Relaxed structures from a DFT study of an O vacancy in amorphous In-Ga oxide (In:Ga = 3:1)

They can include metastable forms and reference structures, such as a clean host or a free molecule. Learned potentials proposed many of the starting structures, and made any amorphous part.

A periodic cell (Ga18In54O107), relaxed in HSE06:
179
Lattice="13.3473 0 0 0 13.3473 0 0 0 13.3473" pbc="T T T"
In 5.872 9.879 0.023
In 10.16 4.43 0.062
O 3.648 4.816 0.214
In 8.034 6.955 0.245
In 8.56 12.295 0.176
O 8.839 2.894 0.321
Ga 5.532 5.164 0.402
O 10.42 0.096 0.474
O 7.291 0.633 0.575
O 4.343 0.629 0.796
In 3.796 2.686 0.804
O 5.845 3.389 0.79
O 1.863 1.659 0.893
In 10.343 9.796 0.892
In 0.257 10.965 0.89
In 1.855 5.799 1.019
In 3.059 9.091 1.236
O 11.739 3.96 1.329
O 0.033 6.888 1.302
O 6.894 11.149 1.284
O 6.252 6.498 1.421
O 9.281 5.847 1.457
In 0.04 2.543 1.59
In 2.612 13.114 1.607
In 7.455 2.43 1.843
O 8.918 8.547 1.78
O 5.056 9.265 2.038
O 3.284 11.144 1.998
O 9.51 11.533 1.975
O 3.04 7.139 2.159
O 11.953 10.059 2.182
O 1.252 9.485 2.268
Ga 10.475 13.237 2.335
O 1.041 4.431 2.416
O 0.799 12.289 2.476
O 11.778 1.36 2.561
In 12.448 5.33 2.79
Ga 9.556 7.083 2.806
O 3.659 2.946 2.935
In 12.977 8.292 2.933
In 8.025 10.302 2.923
In 5.141 11.303 2.994
O 9.095 0.965 3.083
In 5.613 7.498 3.096
O 8.474 3.708 3.222
O 11.321 7.059 3.152
O 6.328 1.621 3.419
O 0.956 1.91 3.457
In 10.313 2.702 3.454
O 3.961 13.214 3.505
Ga 4.552 1.604 3.747
In 1.929 10.885 3.759
O 11.446 12.42 3.76
In 13.2 0.275 3.895
O 6.919 8.883 3.976
Ga 11.396 10.628 3.978
O 6.891 11.797 3.959
O 5.961 5.598 4.133
In 2.424 7.047 4.127
In 1.994 3.518 4.165
O 11.794 3.908 4.204
Ga 7.725 5.068 4.204
O 0.398 6.629 4.258
O 8.562 6.725 4.281
O 9.659 10.045 4.346
In 7.563 0.348 4.466
O 12.756 9.582 4.666
O 4.281 7.689 4.836
O 3.908 10.885 4.783
O 2.886 5.215 5.044
O 2.018 9.072 5.02
O 1.539 12.5 5.112
O 3.982 1.614 5.568
O 10.143 2.19 5.735
In 3.732 12.813 5.718
O 12.517 0.816 5.827
In 7.557 8.132 5.757
Ga 3.903 9.305 5.752
O 8.095 4.548 5.92
In 4.782 5.707 5.872
Ga 9.264 11.001 5.862
O 0.774 3.659 6.047
O 8.711 12.755 5.959
In 12.129 2.999 6.095
Ga 0.522 9.212 6.135
O 7.251 1.808 6.188
In 0.197 5.782 6.211
O 10.967 11.351 6.383
O 5.671 9.354 6.5
Ga 8.673 2.949 6.553
O 11.561 5.448 6.634
O 5.686 12.743 6.633
In 10.675 0.179 6.659
O 6.328 6.832 6.89
O 8.236 9.945 6.939
In 0.536 12.737 6.912
O 0.421 7.695 7.146
In 5.021 2.281 7.194
O 8.977 7.274 7.297
O 0.35 10.613 7.293
O 5.373 4.286 7.355
O 3.267 9.303 7.525
In 6.36 10.98 7.537
Ga 10.742 6.738 7.566
In 7.4 0.43 7.742
In 7.788 5.53 7.717
O 3.764 6.493 7.735
O 2.682 12.361 7.747
O 1.024 1.145 8.028
O 0.835 5.249 8.146
O 11.275 8.468 8.121
O 11.946 2.69 8.225
In 5.08 8.217 8.21
In 11.8 10.725 8.211
O 12.158 12.817 8.199
O 9.426 0.694 8.295
In 1.369 3.261 8.338
O 8.829 3.682 8.273
O 3.263 2.239 8.617
Ga 2.187 6.333 8.691
In 8.963 8.98 8.746
Ga 3.139 10.749 8.656
O 5.98 1.51 8.817
Ga 2.476 0.431 9.031
O 4.936 10.86 9.087
O 7.358 12.155 9.08
In 4.832 5.228 9.191
O 10.443 5.853 9.227
In 13.088 8.118 9.218
O 6.939 8.734 9.205
In 10.63 3.796 9.332
O 10.045 10.813 9.423
In 12.72 1.031 9.479
O 6.958 5.777 9.604
O 1.661 7.696 9.731
O 2.814 4.908 9.773
In 9.481 12.76 9.913
O 12.704 10.059 10.107
O 4.594 7.435 10.178
O 3.769 0.069 10.281
O 0.496 2.705 10.308
O 2.416 10.321 10.272
In 5.635 12.409 10.342
In 4.586 2.034 10.436
O 1.054 13.237 10.409
O 9.664 8.322 10.566
O 5.236 3.948 10.735
O 11.227 0.359 10.78
Ga 10.534 6.739 10.871
O 12.37 7.04 10.906
In 6.581 7.523 10.869
In 7.317 4.232 11.027
In 2.897 8.419 11.241
In 10.897 9.921 11.272
In 0.89 11.244 11.318
O 11.18 3.757 11.397
O 5.982 0.961 11.58
O 8.525 13.246 11.607
In 2.496 4.558 11.729
Ga 12.894 3.268 11.805
O 3.098 2.48 11.959
In 7.97 1.8 12.073
O 9.468 5.949 12.126
In 1.637 0.961 12.197
O 6.617 5.771 12.322
O 5.69 11.716 12.303
O 1.939 6.768 12.416
Ga 11.694 0.105 12.543
O 7.185 8.528 12.531
O 9.518 10.709 12.58
O 12.453 11.718 12.579
In 13.314 7.706 12.683
O 12.909 1.579 12.773
O 0.745 4.235 12.803
O 4.061 9.022 12.798
O 1.085 9.544 12.767
O 11.515 8.741 12.906
O 1.708 12.372 13.078
Ga 5.708 0.012 13.167

A periodic cell (Ga18In54O107), relaxed in r2SCAN:
179
Lattice="13.3473 0 0 0 13.3473 0 0 0 13.3473" pbc="T T T"
In 10.161 4.382 0
In 8.455 12.147 0.246
O 10.265 0.178 0.33
O 3.657 4.841 0.283
In 7.995 7.002 0.288
O 7.355 0.568 0.531
Ga 5.539 5.144 0.514
O 4.37 0.617 0.728
In 3.794 2.69 0.817
O 1.904 1.62 0.864
O 5.833 3.362 0.898
In 10.38 9.821 0.864
In 0.295 10.948 0.886
In 1.872 5.801 1.118
In 3.063 9.075 1.236
O 9.463 5.967 1.287
O 13.344 6.849 1.319
O 6.891 11.092 1.305
O 11.572 3.863 1.45
In 0.099 2.527 1.562
O 6.359 6.413 1.566
In 2.625 13.109 1.628
In 7.479 2.325 1.836
O 8.923 8.588 1.762
O 5.059 9.239 2.002
O 3.279 11.13 1.994
O 9.541 11.543 1.956
O 3.1 7.131 2.229
O 1.255 9.436 2.245
O 11.967 10.057 2.181
Ga 10.434 13.296 2.26
O 11.861 1.288 2.433
O 1.022 4.397 2.459
O 0.789 12.261 2.497
O 9.115 1.155 2.814
In 12.443 5.329 2.817
Ga 9.582 7.107 2.762
O 3.653 3.019 2.935
O 8.463 3.821 3.002
In 12.967 8.285 2.953
In 8.047 10.282 2.955
In 5.126 11.26 3.007
In 5.555 7.504 3.13
O 11.309 7.062 3.248
In 10.384 2.775 3.256
O 1.024 1.85 3.442
O 3.946 13.282 3.465
O 6.363 1.632 3.569
Ga 4.554 1.68 3.739
O 11.367 12.463 3.746
In 1.86 10.842 3.775
In 13.156 0.286 3.899
O 6.878 11.761 3.948
Ga 7.589 5.112 3.989
O 6.839 8.936 3.995
Ga 11.421 10.669 3.98
O 5.804 5.573 4.124
O 8.435 6.761 4.117
O 11.837 3.879 4.198
In 2.44 7.08 4.204
In 1.998 3.461 4.253
O 0.406 6.641 4.257
O 9.705 9.98 4.319
O 12.855 9.682 4.636
O 3.849 10.908 4.755
In 7.132 0.225 4.928
O 4.301 7.724 4.927
O 2.035 9.069 5.066
O 1.485 12.502 5.122
O 2.794 5.236 5.183
O 3.851 1.76 5.528
O 10.111 2.171 5.569
In 3.582 12.887 5.635
O 7.971 4.598 5.707
In 7.545 8.17 5.748
O 12.489 0.838 5.85
Ga 3.957 9.375 5.791
Ga 9.325 10.974 5.827
O 8.774 12.713 5.892
In 4.76 5.698 5.958
O 0.743 3.599 6.105
Ga 8.601 2.987 6.161
In 12.022 3.065 6.153
In 0.305 5.749 6.227
Ga 0.534 9.218 6.161
O 11.044 11.296 6.335
O 5.573 12.891 6.334
O 7.202 1.8 6.445
O 5.717 9.543 6.541
In 10.633 0.171 6.625
O 11.633 5.368 6.586
O 6.318 6.888 6.894
O 8.275 9.958 6.919
In 0.498 12.734 6.938
O 0.398 7.682 7.136
In 5.025 2.22 7.168
O 8.968 7.171 7.215
O 0.38 10.591 7.348
O 5.49 4.264 7.444
In 6.48 11.31 7.439
Ga 10.712 6.578 7.543
In 7.701 5.432 7.639
O 3.288 9.312 7.559
O 3.845 6.486 7.813
O 2.682 12.411 7.761
O 8.76 3.547 7.95
O 0.992 1.132 8.06
O 11.219 8.334 8.139
O 0.906 5.253 8.206
In 5.151 8.312 8.218
In 11.797 10.694 8.221
O 12.145 12.771 8.213
O 11.928 2.72 8.3
In 1.319 3.224 8.322
O 9.7 0.744 8.442
In 7.806 1.52 8.575
O 3.25 2.253 8.636
Ga 3.184 10.799 8.641
In 8.993 8.899 8.664
Ga 2.291 6.283 8.773
O 5.804 1.41 8.888
O 4.995 11.062 8.966
O 7.42 12.481 9.022
Ga 2.465 0.455 9.07
O 10.346 5.633 9.158
In 13.069 8.007 9.196
O 6.983 8.816 9.208
In 4.979 5.259 9.328
In 10.368 3.519 9.426
O 10.017 10.754 9.422
In 12.661 1.007 9.485
O 7.1 5.791 9.64
O 1.651 7.642 9.775
O 2.963 4.925 9.897
In 9.385 12.685 10.049
O 12.685 9.963 10.109
O 4.676 7.484 10.205
In 5.654 12.58 10.236
O 2.476 10.339 10.261
O 3.688 0.158 10.445
O 0.552 2.653 10.363
O 8.55 2.738 10.378
O 1.004 13.179 10.405
In 4.58 2.125 10.512
O 9.566 8.178 10.55
O 11.199 0.342 10.838
O 5.522 3.903 10.8
Ga 10.449 6.569 10.759
In 6.718 7.565 10.84
O 12.283 6.936 10.888
In 2.907 8.423 11.224
In 10.834 9.783 11.218
In 7.528 4.346 11.312
In 0.867 11.191 11.292
O 6.169 1.008 11.514
O 11.205 3.74 11.488
Ga 12.905 3.199 11.828
In 2.415 4.603 11.812
O 9.264 5.729 11.921
In 8.437 1.332 12.011
O 3.112 2.555 12.001
In 1.707 0.91 12.152
O 5.886 11.767 12.221
O 6.551 5.843 12.419
O 1.915 6.725 12.462
O 7.228 8.581 12.54
O 9.507 10.746 12.513
Ga 11.725 0.058 12.574
O 12.418 11.662 12.629
In 13.274 7.639 12.663
O 1.068 9.479 12.72
O 12.937 1.52 12.807
O 4.049 9.041 12.785
O 0.686 4.167 12.926
O 11.453 8.662 12.887
Ga 5.737 0.078 13.072
O 1.717 12.317 13.077
O 8.475 3.12 13.171
In 5.847 9.912 13.318

A periodic cell (Ga18In54O107), relaxed in HSE06:
179
Lattice="13.3473 0 0 0 13.3473 0 0 0 13.3473" pbc="T T T"
O 10.307 0.153 0.337
O 3.648 4.825 0.296
In 7.962 6.989 0.29
In 8.501 12.155 0.259
O 7.362 0.551 0.527
Ga 5.533 5.13 0.524
O 4.378 0.621 0.742
In 3.792 2.682 0.844
O 1.906 1.618 0.889
O 5.824 3.356 0.935
In 10.377 9.803 0.852
In 0.314 10.956 0.887
In 1.864 5.821 1.105
O 9.427 5.955 1.269
O 0.002 6.862 1.306
In 3.079 9.076 1.27
O 6.952 11.05 1.257
O 11.563 3.874 1.434
In 0.096 2.528 1.563
O 6.315 6.438 1.55
In 2.645 13.098 1.63
In 7.475 2.305 1.849
O 8.934 8.579 1.757
O 5.071 9.245 2.026
O 3.29 11.125 2.013
O 9.569 11.531 1.961
O 11.978 10.039 2.145
O 3.064 7.141 2.233
O 1.261 9.45 2.251
Ga 10.464 13.304 2.253
O 11.88 1.302 2.437
O 1.013 4.411 2.433
O 0.813 12.265 2.5
Ga 9.583 7.092 2.744
O 9.148 1.177 2.769
In 12.438 5.324 2.804
In 12.979 8.279 2.943
In 8.054 10.284 2.941
O 3.648 2.99 2.963
O 8.447 3.806 3.009
In 5.111 11.242 3.037
In 10.382 2.785 3.243
O 11.319 7.054 3.196
In 5.584 7.517 3.15
O 0.992 1.892 3.459
O 3.935 13.268 3.482
O 6.365 1.592 3.579
O 11.41 12.456 3.713
Ga 4.557 1.655 3.763
In 1.863 10.848 3.782
In 13.172 0.296 3.897
Ga 11.415 10.662 3.908
O 6.871 11.77 3.888
Ga 7.603 5.11 4.003
O 6.877 8.928 4.006
O 5.826 5.601 4.135
O 8.457 6.748 4.113
In 1.979 3.499 4.225
O 11.804 3.9 4.191
In 2.434 7.085 4.208
O 0.409 6.635 4.264
O 9.71 10.008 4.312
O 12.814 9.662 4.619
O 3.838 10.895 4.769
O 4.289 7.733 4.92
In 7.103 0.191 4.956
O 2.01 9.073 5.068
O 1.493 12.501 5.131
O 2.82 5.238 5.151
O 3.904 1.701 5.564
O 10.109 2.182 5.577
O 7.961 4.586 5.718
In 3.593 12.866 5.656
O 12.479 0.833 5.838
In 7.548 8.172 5.764
Ga 3.947 9.367 5.807
Ga 9.332 10.984 5.826
O 8.795 12.724 5.829
In 4.762 5.712 5.951
In 12.016 3.066 6.138
O 0.724 3.621 6.087
Ga 0.494 9.222 6.146
Ga 8.592 2.976 6.172
In 0.285 5.764 6.24
O 5.588 12.806 6.332
O 11.016 11.329 6.391
O 7.197 1.789 6.454
In 10.627 0.18 6.627
O 11.633 5.379 6.603
O 5.71 9.525 6.556
O 6.323 6.884 6.886
O 8.279 9.96 6.913
In 0.494 12.742 6.931
O 0.368 7.694 7.138
In 5.027 2.242 7.189
O 8.966 7.171 7.222
O 0.345 10.6 7.324
O 5.466 4.274 7.427
In 6.471 11.271 7.483
In 7.704 5.441 7.635
Ga 10.711 6.588 7.557
O 3.293 9.312 7.569
O 3.863 6.487 7.83
O 2.68 12.405 7.772
O 8.745 3.554 7.956
O 1.001 1.136 8.051
O 0.976 5.244 8.174
In 5.15 8.302 8.224
O 11.212 8.334 8.154
In 11.793 10.736 8.245
O 12.17 12.794 8.216
O 11.873 2.698 8.278
In 1.331 3.219 8.297
O 9.657 0.698 8.428
In 7.804 1.53 8.58
O 3.247 2.265 8.646
In 9 8.908 8.663
Ga 3.179 10.794 8.654
Ga 2.31 6.297 8.799
O 5.816 1.436 8.888
O 4.985 11.037 8.991
Ga 2.466 0.459 9.073
O 7.393 12.446 9.05
O 10.35 5.634 9.163
In 13.07 8.042 9.199
O 6.993 8.795 9.195
In 4.981 5.235 9.317
In 10.364 3.533 9.426
O 10.012 10.765 9.437
In 12.669 1.026 9.479
O 7.077 5.793 9.631
O 1.646 7.655 9.781
O 2.99 4.968 9.94
O 12.673 9.982 10.107
In 9.371 12.69 10.063
O 4.67 7.523 10.212
O 0.518 2.688 10.313
O 2.455 10.339 10.267
In 5.646 12.549 10.259
O 3.716 0.153 10.413
O 8.551 2.751 10.372
O 1.028 13.21 10.425
In 4.587 2.106 10.523
O 9.571 8.18 10.539
O 11.218 0.337 10.821
O 5.536 3.879 10.772
Ga 10.453 6.575 10.758
In 6.701 7.561 10.826
O 12.283 6.963 10.883
In 2.903 8.436 11.238
In 10.826 9.772 11.208
In 7.528 4.349 11.299
In 0.873 11.21 11.303
O 6.159 0.988 11.526
O 11.205 3.744 11.484
Ga 12.908 3.212 11.806
In 2.43 4.592 11.827
O 9.267 5.721 11.907
In 8.397 1.331 11.99
O 3.111 2.536 12.007
In 1.704 0.911 12.186
O 5.822 11.755 12.234
O 6.548 5.811 12.427
O 1.912 6.734 12.466
O 7.194 8.549 12.532
O 9.535 10.752 12.515
Ga 11.74 0.068 12.553
O 12.473 11.697 12.632
In 13.275 7.657 12.658
O 1.048 9.496 12.714
O 12.954 1.534 12.789
O 4.03 9.056 12.811
O 0.695 4.17 12.896
O 11.454 8.669 12.871
Ga 5.739 0.061 13.087
O 1.75 12.325 13.088
O 8.467 3.107 13.154
In 10.142 4.371 13.334
In 5.846 9.907 13.315
